Relaxed structures: P63/mmc TaS2(0001) on Fm-3m SrS(100)

9 cells of TaS2(0001) on 5 of SrS(100), with [1-100] along [001]; the film is strained by +4.7% and +0.8% in the plane and −1.5% along its normal. The learned potential PET-MAD placed the film on the substrate, for up to three pairs of terminations. DFT then relaxed up to 6 Å on each side of the interface, with the rest of the substrate held and the rest of the film rigid, and the same atoms of each slab alone.

The interface (66 S, 30 Sr and 18 Ta atoms), relaxed in r2SCAN+rVV10:
114
Lattice="4.2603 4.2603 0 -12.7808 8.5205 0 0 0 40.32" pbc="T T F"
S 0.004 0.003 6.633
S -4.257 4.264 6.633
S 0.004 4.264 6.633
S -8.517 8.524 6.633
S -4.257 8.524 6.633
Sr -2.126 2.133 6.679
Sr 2.134 2.133 6.679
Sr -6.387 6.393 6.679
Sr -2.126 6.393 6.679
Sr -6.387 10.653 6.679
Sr 0.005 0.004 9.621
S -2.127 2.134 9.636
S 2.133 2.134 9.636
Sr -4.255 4.264 9.621
Sr 0.005 4.264 9.621
S -6.387 6.395 9.636
S -2.127 6.395 9.636
Sr -8.516 8.524 9.621
Sr -4.255 8.524 9.621
S -6.387 10.655 9.636
S 0 0 12.643
Sr -2.13 2.13 12.643
Sr 2.13 2.13 12.643
S -4.26 4.26 12.643
S 0 4.26 12.643
Sr -6.39 6.39 12.643
Sr -2.13 6.39 12.643
S -8.521 8.521 12.643
S -4.26 8.521 12.643
Sr -6.39 10.651 12.643
Sr 0 0 15.655
S -2.13 2.13 15.655
S 2.13 2.13 15.655
Sr -4.26 4.26 15.655
Sr 0 4.26 15.655
S -6.39 6.39 15.655
S -2.13 6.39 15.655
Sr -8.521 8.521 15.655
Sr -4.26 8.521 15.655
S -6.39 10.651 15.655
S 0.003 0.002 18.671
Sr -2.129 2.131 18.665
S -4.257 4.262 18.67
S 0.002 4.261 18.672
Sr -6.389 6.391 18.665
Sr -2.127 6.393 18.668
S -8.518 8.523 18.672
S -4.259 8.522 18.672
Sr -10.647 10.652 18.668
Sr -6.388 10.654 18.668
S -2.124 2.138 21.578
S -6.38 6.394 21.578
S -2.126 6.392 21.588
S -10.642 10.652 21.586
S -6.387 10.657 21.586
Sr 0.01 0.009 21.749
Sr -4.246 4.273 21.747
Sr 0.002 4.262 21.743
Sr -8.51 8.528 21.749
Sr -4.257 8.52 21.743
S 0.343 1.808 24.681
S -1.995 4.173 24.678
S 1.296 5.1 24.69
S -7.708 5.584 24.69
S -4.372 6.554 24.677
S -1.041 7.506 24.688
S -10.037 7.976 24.684
S -6.741 8.889 24.682
S -9.091 11.292 24.684
Ta -1.548 2.271 26.221
Ta 1.78 3.21 26.22
Ta -3.896 4.651 26.216
Ta -0.596 5.595 26.22
Ta -6.272 6.996 26.221
Ta -2.95 7.952 26.219
Ta -11.942 8.432 26.218
Ta -8.635 9.386 26.219
Ta -5.338 10.324 26.221
S 0.359 1.811 27.731
S -1.999 4.179 27.733
S 1.306 5.117 27.73
S -7.691 5.594 27.73
S -4.368 6.55 27.734
S -1.046 7.501 27.736
S -10.041 7.97 27.736
S -6.737 8.905 27.731
S -9.097 11.287 27.737
S -3.373 2.826 30.749
S -0.06 3.773 30.749
S 3.254 4.719 30.749
S -5.74 5.193 30.749
S -2.426 6.139 30.749
S -8.107 7.559 30.749
S -4.793 8.506 30.749
S -10.474 9.926 30.749
S -7.16 10.873 30.749
Ta -1.472 2.36 32.262
Ta 1.842 3.307 32.262
Ta -3.838 4.727 32.262
Ta -0.525 5.674 32.262
Ta -6.205 7.094 32.262
Ta -2.892 8.041 32.262
Ta -11.886 8.514 32.262
Ta -8.572 9.461 32.262
Ta -5.259 10.408 32.262
S -3.375 2.823 33.795
S -0.062 3.769 33.795
S 3.252 4.716 33.795
S -5.742 5.19 33.795
S -2.429 6.136 33.795
S -8.109 7.556 33.795
S -4.795 8.503 33.795
S -10.476 9.923 33.795
S -7.162 10.87 33.795

The strained slab of P63/mmc TaS2(0001) alone (36 S and 18 Ta atoms), relaxed in r2SCAN+rVV10:
54
Lattice="4.2603 4.2603 0 -12.7808 8.5205 0 0 0 22.4" pbc="T T F"
S 0.369 1.836 6.657
S -1.995 4.203 6.656
S 1.316 5.148 6.657
S -7.675 5.622 6.657
S -4.364 6.567 6.657
S -1.051 7.516 6.657
S -10.044 7.987 6.658
S -6.73 8.936 6.657
S -9.096 11.303 6.657
Ta -1.535 2.298 8.186
Ta 1.782 3.244 8.186
Ta -3.898 4.663 8.186
Ta -0.585 5.613 8.186
Ta -6.265 7.033 8.187
Ta -2.954 7.978 8.186
Ta -11.946 8.454 8.186
Ta -8.634 9.398 8.186
Ta -5.318 10.343 8.186
S 0.371 1.838 9.707
S -1.994 4.205 9.708
S 1.318 5.149 9.707
S -7.674 5.624 9.707
S -4.362 6.569 9.707
S -1.05 7.518 9.707
S -10.042 7.989 9.707
S -6.729 8.938 9.707
S -9.094 11.305 9.707
S -3.361 2.88 12.652
S -0.048 3.826 12.652
S 3.266 4.773 12.652
S -5.728 5.247 12.652
S -2.415 6.193 12.652
S -8.095 7.613 12.652
S -4.781 8.56 12.652
S -10.462 9.98 12.652
S -7.148 10.927 12.652
Ta -1.46 2.414 14.166
Ta 1.854 3.361 14.166
Ta -3.826 4.781 14.166
Ta -0.513 5.728 14.166
Ta -6.193 7.148 14.166
Ta -2.88 8.095 14.166
Ta -11.874 8.568 14.166
Ta -8.56 9.515 14.166
Ta -5.247 10.461 14.166
S -3.363 2.877 15.698
S -0.05 3.823 15.698
S 3.264 4.77 15.698
S -5.73 5.243 15.698
S -2.417 6.19 15.698
S -8.097 7.61 15.698
S -4.784 8.557 15.698
S -10.464 9.977 15.698
S -7.15 10.924 15.698
